Relaxed point defects in NiTaPt (Pmmn)

Each is one defect in a periodic cell, named by the atoms that it adds and removes. Nearby atoms may have rearranged, and its site needn't be the most stable one. Unless it was free, the lattice is the bulk crystal's, which may come from another functional.

One Ni vacancy (Ni15Pt16Ta16), relaxed in r2SCAN:
47
Lattice="5.7408 7.3367 0 5.7408 -7.3367 0 -5.7408 0 -8.2452" pbc="T T T"
Ni -2.153 -2.751 -7.66
Ni 0.718 -2.809 -7.667
Ni 3.588 -2.751 -7.66
Ni -2.112 0.917 -7.67
Ni 0.718 0.917 -7.656
Ni 3.547 0.917 -7.67
Ni 0.718 4.644 -7.667
Ta -0.725 -4.593 -6.354
Ta 2.16 -4.593 -6.354
Ta -3.58 -0.91 -6.354
Ta 5.016 -0.91 -6.354
Ta -0.712 -0.924 -6.334
Ta 2.147 -0.924 -6.334
Ta -0.712 2.758 -6.334
Ta 2.147 2.758 -6.334
Pt 0.718 -2.76 -4.954
Pt -2.164 0.917 -4.966
Pt 3.599 0.917 -4.966
Pt 6.458 0.917 -5.002
Pt 0.718 4.594 -4.954
Pt 3.588 -2.751 -4.946
Pt 0.718 0.917 -4.943
Pt 3.588 4.585 -4.946
Pt 2.149 -4.587 -3.295
Pt 5.028 -4.61 -3.283
Pt -0.713 -0.893 -3.283
Pt 2.148 -0.893 -3.283
Pt 5.027 -0.916 -3.295
Pt 7.889 -0.916 -3.295
Pt 2.148 2.727 -3.283
Pt 5.027 2.75 -3.295
Ta 3.588 -2.751 -1.911
Ta 6.458 -2.767 -1.913
Ta 3.601 0.917 -1.904
Ta 6.458 0.917 -1.89
Ta 9.316 0.917 -1.904
Ta 3.588 4.585 -1.911
Ta 6.458 4.601 -1.913
Ta 0.718 0.917 -1.78
Ni 5.006 -4.605 -0.577
Ni 2.17 -0.897 -0.577
Ni 5.041 -0.94 -0.577
Ni 7.876 -0.94 -0.577
Ni 2.17 2.731 -0.577
Ni 5.041 2.775 -0.577
Ni 7.876 2.775 -0.577
Ni 5.006 6.44 -0.577
